Relaxed structures: I-42d CuGaS2(101) on P-43m Cu3TaSe4(110)

3 cells of CuGaS2(101) on 2 of Cu3TaSe4(110), with [13-1] along [1-11]; the film is strained by −0.1% and −4.2% in the plane and +1.9% along its normal. The learned potential PET-MAD placed the film on the substrate, for up to three pairs of terminations. DFT then relaxed up to 6 Å on each side of the interface, with the rest of the substrate held and the rest of the film rigid, and the same atoms of each slab alone.

The interface (60 Cu, 30 Ga, 60 S, 40 Se and 10 Ta atoms), relaxed in r2SCAN+rVV10:
200
Lattice="5.6194 7.947 0 -5.6194 7.947 0 0 0 57.6" pbc="T T F"
Se -1.333 4.203 6.576
Se -1.333 12.15 6.576
Cu -2.563 6.09 7.072
Cu 3.056 6.09 7.072
Se 1.407 2.013 8.525
Se 1.407 9.96 8.525
Ta -2.805 11.912 8.541
Ta 2.814 11.912 8.541
Cu 0.009 3.996 8.593
Cu 0.009 11.943 8.593
Se -4.231 6.023 8.688
Se 1.389 6.023 8.688
Cu -2.872 9.909 10.545
Cu 2.747 9.909 10.545
Se -1.415 3.929 10.556
Cu -2.763 5.931 10.614
Cu 2.856 5.931 10.614
Se -1.399 7.948 10.565
Se 4.221 7.948 10.565
Se -1.415 11.876 10.556
Cu 0 0 12.56
Se 1.397 1.998 12.56
Se 1.397 5.949 12.56
Ta -2.81 7.947 12.56
Cu 0 7.947 12.56
Ta 2.81 7.947 12.56
Se 1.397 9.945 12.56
Se 1.397 13.896 12.56
Se -1.397 3.973 14.536
Cu -2.81 5.96 14.547
Cu 2.81 5.96 14.547
Cu -2.81 9.934 14.547
Cu 2.81 9.934 14.547
Se -1.397 11.92 14.536
Se -1.397 7.947 14.558
Se 4.222 7.947 14.558
Se 1.397 1.976 16.534
Ta -2.81 3.973 16.534
Cu 0 3.973 16.534
Ta 2.81 3.974 16.534
Se -4.222 5.971 16.534
Se 1.397 5.971 16.534
Se 1.397 9.923 16.534
Cu 0 11.92 16.534
Se -1.397 3.973 18.531
Cu -2.81 5.96 18.521
Cu 2.81 5.96 18.521
Se -1.397 7.947 18.51
Se 4.222 7.947 18.51
Cu -2.81 9.934 18.521
Cu 2.81 9.934 18.521
Se -1.397 11.92 18.531
Cu 0 0 20.507
Se 1.397 1.998 20.507
Se 1.397 5.949 20.507
Ta -2.81 7.947 20.507
Cu 0 7.947 20.507
Ta 2.81 7.947 20.507
Se 1.397 9.945 20.507
Se 1.397 13.896 20.507
Cu 2.988 5.865 22.422
Se -1.307 11.761 22.425
Cu -2.95 6.004 22.548
Se -1.426 7.928 22.522
Se 4.239 7.97 22.483
Cu -2.871 9.872 22.464
Cu 2.84 10.015 22.528
Se -1.452 4.121 22.565
Se 1.248 2.033 24.379
Cu 0.1 4.18 24.419
Ta -2.738 11.727 24.413
Cu 0.082 11.653 24.42
Se 1.137 13.891 24.438
Se 1.741 5.955 24.49
Ta -2.764 4.19 24.638
Se 1.747 9.974 24.642
Cu -3.076 6.651 26.225
Se -1.186 5.231 26.322
Cu 2.786 5.27 26.532
Se -1.36 11.406 26.451
S -3.631 8.33 27.62
S 1.913 11.183 27.875
S 1.83 6.178 28.223
Ga -1.969 9.732 28.331
Ga -1.887 4.288 28.521
S -0.08 3.022 28.929
S -0.208 8.472 28.89
S -0.126 13.747 28.888
Ga 3.644 6.903 29.257
Ga -4.028 7.132 29.549
Ga 1.395 9.877 29.589
Ga 1.439 4.458 29.691
S -2.38 11.102 30.14
S -2.298 5.805 30.187
S 3.242 8.719 30.396
Cu -0.704 12.539 30.744
Cu -0.656 7.267 30.769
Cu -0.518 1.987 30.879
S -4.526 8.434 31.376
S 0.994 11.162 31.444
S 1.007 5.827 31.467
Cu -2.881 4.561 31.992
Cu 2.748 7.195 31.99
Cu -2.859 9.87 31.997
S -1.17 8.473 32.628
S -1.169 13.77 32.623
S -1.175 3.2 32.657
Ga -5.058 7.181 33.209
Ga 0.54 9.829 33.221
Ga 0.542 4.528 33.256
S -3.363 5.817 33.837
S 2.256 8.466 33.837
S -3.363 11.115 33.837
Ga -1.664 7.181 34.447
Ga 3.955 9.83 34.447
Ga -1.664 12.479 34.447
S 0.037 0.516 35.036
S 0.037 5.814 35.036
S 0.037 11.112 35.036
Cu 1.713 7.216 35.65
Cu -3.907 9.865 35.65
Cu 1.713 12.514 35.65
S -2.214 3.177 36.244
S 3.406 5.826 36.244
S -2.214 8.475 36.244
Cu -0.527 4.572 36.846
Cu 5.092 7.221 36.846
Cu -0.527 9.87 36.846
S 1.153 3.171 37.455
S 1.153 8.469 37.455
S 1.153 13.767 37.455
Ga 2.859 4.532 38.041
Ga -2.76 7.181 38.041
Ga 2.859 9.83 38.041
S -1.064 5.817 38.658
S 4.555 8.466 38.658
S -1.064 11.115 38.658
Ga 0.635 1.883 39.267
Ga 0.635 7.181 39.267
Ga 0.635 12.479 39.267
S 2.336 5.814 39.856
S -3.284 8.463 39.856
S 2.335 11.112 39.856
Cu -1.608 4.567 40.471
Cu 4.012 7.216 40.471
Cu -1.608 9.865 40.471
S 0.085 3.177 41.065
S 0.085 8.475 41.065
S 0.085 13.773 41.065
Cu 1.772 4.572 41.667
Cu -3.848 7.221 41.667
Cu 1.772 9.87 41.667
S -2.167 5.82 42.275
S 3.452 8.469 42.275
S -2.167 11.118 42.275
Ga -0.461 1.883 42.862
Ga -0.461 7.181 42.862
Ga -0.461 12.479 42.862
S 1.234 5.817 43.479
S -4.385 8.466 43.479
S 1.235 11.115 43.479
Ga -2.686 4.532 44.088
Ga 2.934 7.181 44.088
Ga -2.686 9.83 44.088
S -0.985 3.165 44.677
S -0.985 8.463 44.677
S -0.985 13.761 44.677
Cu 0.691 4.567 45.292
Cu -4.928 7.216 45.292
Cu 0.691 9.866 45.292
S -3.235 5.826 45.886
S 2.384 8.475 45.886
S -3.235 11.124 45.886
Cu -1.529 7.208 46.485
Cu 4.091 9.857 46.485
Cu -1.529 12.506 46.485
S 0.156 0.509 47.105
S 0.156 5.807 47.105
S 0.156 11.105 47.105
Ga 1.873 7.153 47.666
Ga -3.746 9.802 47.666
Ga 1.873 12.451 47.666
S -1.998 3.193 48.29
S 3.621 5.842 48.29
S -1.998 8.491 48.29
Ga -0.343 4.606 49.021
Ga -0.343 9.904 49.021
Ga -0.343 15.202 49.021
S 1.479 3.259 49.435
S -4.141 5.908 49.435
S 1.479 8.557 49.435
Cu -2.12 6.869 49.802
Cu 3.499 9.518 49.802
Cu -2.12 12.167 49.802
Cu 0.373 1.755 50.443
Cu 0.373 7.053 50.443
Cu 0.372 12.351 50.443
S -0.895 5.471 51.023
S 4.725 8.12 51.023
S -0.895 10.769 51.023

The strained slab of I-42d CuGaS2(101) alone (30 Cu, 30 Ga and 60 S atoms), relaxed in r2SCAN+rVV10:
120
Lattice="5.6194 7.947 0 -5.6194 7.947 0 0 0 38.4" pbc="T T F"
S 1.998 5.843 7.599
S -3.621 8.492 7.598
S 1.998 11.141 7.598
S -0.119 3.096 8.648
S -0.118 8.394 8.648
S -0.118 13.692 8.648
Ga -2.033 4.178 8.702
Ga 3.587 6.827 8.702
Ga -2.032 9.476 8.702
Ga 1.467 4.529 9.325
Ga -4.152 7.178 9.325
Ga 1.468 9.828 9.325
S -2.358 5.91 10.048
S 3.261 8.559 10.048
S -2.358 11.208 10.048
Cu -0.604 1.971 10.561
Cu -0.604 7.269 10.561
Cu -0.604 12.567 10.561
S 1.035 5.81 11.188
S -4.584 8.459 11.188
S 1.035 11.108 11.188
Cu -2.877 4.54 11.773
Cu 2.743 7.188 11.773
Cu -2.877 9.838 11.773
S -1.165 3.174 12.409
S -1.165 8.472 12.409
S -1.165 13.77 12.409
Ga 0.554 4.523 12.995
Ga -5.065 7.172 12.995
Ga 0.554 9.821 12.995
S -3.358 5.809 13.609
S 2.262 8.458 13.609
S -3.358 11.107 13.609
Ga -1.658 7.173 14.218
Ga 3.961 9.822 14.218
Ga -1.658 12.471 14.218
S 0.042 0.508 14.807
S 0.042 5.806 14.807
S 0.042 11.104 14.807
Cu 1.718 7.208 15.422
Cu -3.901 9.857 15.422
Cu 1.718 12.506 15.422
S -2.208 3.169 16.016
S 3.411 5.818 16.016
S -2.208 8.467 16.016
Cu -0.522 4.564 16.618
Cu 5.098 7.213 16.618
Cu -0.522 9.862 16.618
S 1.159 3.163 17.226
S 1.159 8.461 17.226
S 1.159 13.759 17.226
Ga 2.865 4.524 17.813
Ga -2.755 7.173 17.813
Ga 2.865 9.822 17.813
S -1.059 5.809 18.43
S 4.561 8.458 18.43
S -1.059 11.107 18.43
Ga 0.641 1.875 19.039
Ga 0.641 7.173 19.039
Ga 0.641 12.471 19.039
S 2.341 5.806 19.628
S -3.278 8.455 19.628
S 2.341 11.104 19.628
Cu -1.602 4.559 20.243
Cu 4.017 7.208 20.243
Cu -1.602 9.857 20.243
S 0.091 3.169 20.837
S 0.091 8.467 20.837
S 0.091 13.765 20.837
Cu 1.777 4.564 21.439
Cu -3.842 7.213 21.439
Cu 1.777 9.862 21.439
S -2.162 5.812 22.047
S 3.458 8.461 22.047
S -2.162 11.11 22.047
Ga -0.456 1.875 22.634
Ga -0.456 7.173 22.634
Ga -0.456 12.471 22.634
S 1.24 5.809 23.251
S -4.379 8.458 23.251
S 1.24 11.107 23.251
Ga -2.68 4.524 23.86
Ga 2.94 7.173 23.86
Ga -2.68 9.822 23.86
S -0.979 3.157 24.449
S -0.979 8.455 24.449
S -0.979 13.753 24.449
Cu 0.697 4.559 25.064
Cu -4.923 7.208 25.064
Cu 0.697 9.857 25.064
S -3.229 5.818 25.658
S 2.39 8.467 25.658
S -3.229 11.116 25.658
Cu -1.523 7.2 26.257
Cu 4.096 9.849 26.257
Cu -1.523 12.498 26.257
S 0.161 0.501 26.877
S 0.161 5.799 26.877
S 0.161 11.097 26.877
Ga 1.879 7.145 27.438
Ga -3.74 9.794 27.438
Ga 1.879 12.443 27.438
S -1.992 3.185 28.062
S 3.627 5.834 28.062
S -1.992 8.483 28.062
Ga -0.337 4.598 28.793
Ga -0.337 9.896 28.793
Ga -0.337 15.194 28.793
S 1.485 3.251 29.206
S -4.135 5.9 29.206
S 1.485 8.549 29.206
Cu -2.115 6.861 29.574
Cu 3.505 9.51 29.574
Cu -2.115 12.159 29.574
Cu 0.378 1.747 30.215
Cu 0.378 7.045 30.215
Cu 0.378 12.343 30.215
S -0.889 5.463 30.794
S 4.731 8.112 30.794
S -0.889 10.761 30.794

The interface (60 Cu, 30 Ga, 60 S, 40 Se and 10 Ta atoms), relaxed in r2SCAN+rVV10:
200
Lattice="5.6194 7.947 0 -5.6194 7.947 0 0 0 57.6" pbc="T T F"
Se -1.333 4.203 6.647
Se -1.333 12.15 6.647
Cu -2.563 6.09 7.144
Cu 3.056 6.09 7.144
Se 1.407 2.013 8.596
Se 1.407 9.96 8.596
Ta -2.805 11.912 8.612
Ta 2.814 11.912 8.612
Cu 0.009 3.996 8.665
Cu 0.009 11.943 8.665
Se -4.231 6.023 8.759
Se 1.389 6.023 8.759
Se -1.415 3.929 10.628
Se -1.399 7.948 10.637
Se 4.221 7.948 10.637
Cu -2.872 9.909 10.617
Cu 2.747 9.909 10.617
Se -1.415 11.876 10.628
Cu -2.763 5.931 10.685
Cu 2.856 5.931 10.685
Cu 0 0 12.632
Se 1.397 1.998 12.632
Se 1.397 5.949 12.632
Ta -2.81 7.947 12.632
Cu 0 7.947 12.632
Ta 2.81 7.947 12.632
Se 1.397 9.945 12.632
Se 1.397 13.896 12.632
Se -1.397 3.973 14.608
Cu -2.81 5.96 14.619
Cu 2.81 5.96 14.619
Se -1.397 7.947 14.63
Se 4.222 7.947 14.63
Cu -2.81 9.934 14.619
Cu 2.81 9.934 14.619
Se -1.397 11.92 14.608
Se 1.397 1.976 16.605
Ta -2.81 3.973 16.605
Cu 0 3.973 16.605
Ta 2.81 3.974 16.605
Se -4.222 5.971 16.605
Se 1.397 5.971 16.605
Se 1.397 9.923 16.605
Cu 0 11.92 16.605
Se -1.397 3.973 18.603
Cu -2.81 5.96 18.592
Cu 2.81 5.96 18.592
Se -1.397 7.947 18.581
Se 4.222 7.947 18.581
Cu -2.81 9.934 18.592
Cu 2.81 9.934 18.592
Se -1.397 11.92 18.603
Cu 0 0 20.579
Se 1.397 1.998 20.579
Se 1.397 5.949 20.579
Ta -2.81 7.947 20.579
Cu 0 7.947 20.579
Ta 2.81 7.947 20.579
Se 1.397 9.945 20.579
Se 1.397 13.896 20.579
Se -1.464 4.101 22.525
Cu 2.977 5.87 22.511
Cu -2.835 9.898 22.52
Se -1.274 11.791 22.541
Cu -2.934 6.018 22.614
Se -1.418 7.933 22.591
Se 4.24 7.963 22.556
Cu 2.837 9.996 22.569
Cu 0.111 4.179 24.329
Se 1.242 2.026 24.408
Ta -2.746 11.737 24.493
Ta -2.764 4.117 24.606
Se 1.717 5.957 24.581
Cu 0.052 11.692 24.629
Se 1.223 13.887 24.602
Se 1.694 9.949 24.666
Se -1.174 4.692 26.421
Cu -2.976 6.285 26.554
Se -1.514 11.255 26.583
Cu 2.63 5.128 26.682
S -3.685 8.031 27.795
Cu 0.364 12.173 27.842
Cu -0.672 6.537 27.891
S 1.955 10.701 27.979
Cu 0.667 1.76 28.119
S 1.533 5.995 28.292
Cu -2.337 9.705 28.62
Cu -2.292 4.425 28.657
Cu 3.353 6.862 29.166
S -0.569 8.399 29.285
S -0.396 13.682 29.264
S -0.432 3.112 29.367
Ga -4.27 7.114 29.807
Ga 1.258 9.736 29.816
Ga 1.277 4.522 29.953
S -2.641 11.049 30.426
S -2.627 5.687 30.486
S 2.967 8.44 30.621
Ga -0.956 7.107 31.125
Ga -0.899 12.361 31.097
Ga -0.893 1.781 31.169
S -4.793 8.346 31.671
S 0.775 10.987 31.687
S 0.752 5.763 31.777
Cu 2.499 7.071 32.345
Cu -3.132 9.789 32.27
Cu 2.467 12.371 32.306
S -1.418 3.094 32.943
S -1.446 8.398 32.929
S -1.41 13.658 32.905
Cu 0.295 4.46 33.519
Cu 0.295 9.758 33.519
Cu 0.295 15.056 33.519
S 1.976 3.059 34.127
S -3.644 5.708 34.127
S 1.976 8.357 34.127
Ga -1.938 7.069 34.714
Ga 3.682 9.718 34.714
Ga -1.938 12.367 34.714
S -0.242 0.407 35.331
S -0.242 5.705 35.331
S -0.242 11.003 35.331
Ga 1.458 7.069 35.94
Ga -4.162 9.718 35.94
Ga 1.458 12.367 35.94
S 3.158 5.702 36.529
S -2.461 8.351 36.529
S 3.158 11 36.529
Cu -0.785 4.455 37.144
Cu 4.834 7.104 37.144
Cu -0.785 9.753 37.144
S 0.908 3.065 37.738
S 0.908 8.363 37.738
S 0.908 13.661 37.738
Cu 2.594 4.46 38.34
Cu -3.025 7.109 38.34
Cu 2.594 9.758 38.34
S -1.345 5.708 38.948
S 4.275 8.357 38.948
S -1.345 11.006 38.948
Ga 0.361 1.771 39.535
Ga 0.361 7.069 39.535
Ga 0.361 12.367 39.535
S 2.057 5.705 40.152
S -3.562 8.354 40.152
S 2.057 11.003 40.152
Ga -1.863 4.42 40.761
Ga 3.757 7.069 40.761
Ga -1.863 9.718 40.761
S -0.162 3.053 41.35
S -0.162 8.351 41.35
S -0.162 13.649 41.35
Cu 1.514 4.455 41.965
Cu -4.106 7.104 41.965
Cu 1.514 9.753 41.965
S -2.413 5.714 42.559
S 3.207 8.363 42.559
S -2.413 11.012 42.559
Cu -0.726 1.811 43.161
Cu -0.726 7.109 43.161
Cu -0.726 12.407 43.161
S 0.954 5.708 43.769
S -4.665 8.357 43.769
S 0.954 11.006 43.769
Ga -2.959 4.42 44.356
Ga 2.66 7.069 44.356
Ga -2.959 9.718 44.356
S -1.263 3.056 44.972
S -1.263 8.354 44.972
S -1.263 13.652 44.972
Ga 0.436 4.42 45.582
Ga 0.436 9.718 45.582
Ga 0.436 15.016 45.582
S 2.157 3.068 46.161
S -3.463 5.717 46.161
S 2.157 8.366 46.161
Cu -1.749 7.066 46.807
Cu 3.87 9.716 46.807
Cu -1.749 12.364 46.807
S -0.029 0.41 47.388
S -0.029 5.708 47.388
S -0.029 11.006 47.388
Cu 1.603 7.198 48.027
Cu -4.016 9.847 48.027
Cu 1.603 12.496 48.027
S 3.348 5.805 48.524
S -2.272 8.454 48.524
S 3.348 11.103 48.524
Ga -0.475 4.412 49.247
Ga -0.475 9.71 49.247
Ga -0.475 15.008 49.247
Ga -2.592 6.705 49.855
Ga 3.027 9.354 49.855
Ga -2.592 12.003 49.855
S 1.107 2.988 49.955
S 1.107 8.286 49.955
S 1.107 13.584 49.955
S -1.002 5.738 50.969
S 4.617 8.387 50.969
S -1.003 11.036 50.969

The strained slab of I-42d CuGaS2(101) alone (30 Cu, 30 Ga and 60 S atoms), relaxed in r2SCAN+rVV10:
120
Lattice="5.6194 7.947 0 -5.6194 7.947 0 0 0 38.4" pbc="T T F"
S 1.883 5.367 7.608
S -3.736 8.016 7.608
S 1.883 10.665 7.608
Cu 0.607 1.654 8.143
Cu 0.607 6.952 8.143
Cu 0.607 12.25 8.143
Cu -2.51 4.126 8.828
Cu 3.109 6.775 8.828
Cu -2.51 9.424 8.828
S -0.492 3.141 9.187
S -0.492 8.439 9.187
S -0.492 13.737 9.187
Ga 1.313 4.51 9.612
Ga -4.307 7.159 9.612
Ga 1.313 9.808 9.612
S -2.656 5.738 10.335
S 2.963 8.387 10.335
S -2.656 11.036 10.335
Ga -0.906 1.753 10.971
Ga -0.906 7.051 10.972
Ga -0.906 12.349 10.972
S 0.804 5.694 11.528
S -4.815 8.343 11.528
S 0.804 10.992 11.528
Cu -3.131 4.437 12.131
Cu 2.489 7.086 12.131
Cu -3.131 9.735 12.131
S -1.422 3.069 12.753
S -1.422 8.367 12.753
S -1.422 13.665 12.753
Cu 0.304 4.444 13.342
Cu 0.304 9.742 13.342
Cu 0.304 15.04 13.342
S 1.984 3.043 13.95
S -3.635 5.692 13.95
S 1.984 8.341 13.95
Ga -1.929 7.053 14.537
Ga 3.69 9.703 14.537
Ga -1.929 12.351 14.537
S -0.233 0.391 15.153
S -0.233 5.689 15.153
S -0.233 10.987 15.153
Ga 1.466 7.054 15.763
Ga -4.153 9.703 15.763
Ga 1.466 12.352 15.763
S 3.167 5.687 16.352
S -2.453 8.336 16.352
S 3.167 10.985 16.352
Cu -0.777 4.44 16.966
Cu 4.843 7.089 16.966
Cu -0.777 9.738 16.966
S 0.917 3.049 17.56
S 0.917 8.347 17.56
S 0.917 13.645 17.56
Cu 2.603 4.444 18.163
Cu -3.016 7.093 18.163
Cu 2.603 9.742 18.163
S -1.336 5.692 18.771
S 4.283 8.341 18.771
S -1.336 10.99 18.771
Ga 0.37 1.756 19.358
Ga 0.37 7.053 19.358
Ga 0.37 12.351 19.358
S 2.066 5.689 19.974
S -3.553 8.338 19.974
S 2.066 10.987 19.974
Ga -1.854 4.405 20.584
Ga 3.765 7.054 20.584
Ga -1.854 9.703 20.584
S -0.154 3.038 21.172
S -0.154 8.336 21.172
S -0.153 13.634 21.172
Cu 1.522 4.44 21.787
Cu -4.097 7.089 21.787
Cu 1.523 9.738 21.787
S -2.404 5.698 22.381
S 3.216 8.347 22.381
S -2.404 10.996 22.381
Cu -0.718 1.795 22.983
Cu -0.718 7.093 22.983
Cu -0.717 12.391 22.983
S 0.963 5.692 23.591
S -4.656 8.341 23.591
S 0.963 10.99 23.591
Ga -2.95 4.404 24.178
Ga 2.669 7.053 24.178
Ga -2.95 9.702 24.178
S -1.254 3.04 24.795
S -1.254 8.338 24.795
S -1.255 13.636 24.795
Ga 0.445 4.405 25.404
Ga 0.445 9.703 25.404
Ga 0.445 15.001 25.404
S -3.454 5.702 25.984
S 2.166 8.351 25.984
S -3.454 11 25.984
Cu -1.74 7.051 26.63
Cu 3.879 9.7 26.63
Cu -1.74 12.349 26.63
S -0.02 0.395 27.211
S -0.02 5.693 27.211
S -0.02 10.991 27.211
Cu 1.612 7.182 27.85
Cu -4.007 9.831 27.85
Cu 1.612 12.48 27.85
S 3.356 5.79 28.346
S -2.263 8.439 28.346
S 3.356 11.088 28.346
Ga -0.466 4.397 29.069
Ga -0.466 9.695 29.069
Ga -0.466 14.993 29.069
Ga -2.584 6.69 29.678
Ga 3.036 9.339 29.678
Ga -2.584 11.988 29.678
S 1.116 2.973 29.777
S 1.116 8.271 29.777
S 1.116 13.569 29.777
S -0.994 5.723 30.792
S 4.626 8.372 30.792
S -0.994 11.021 30.792
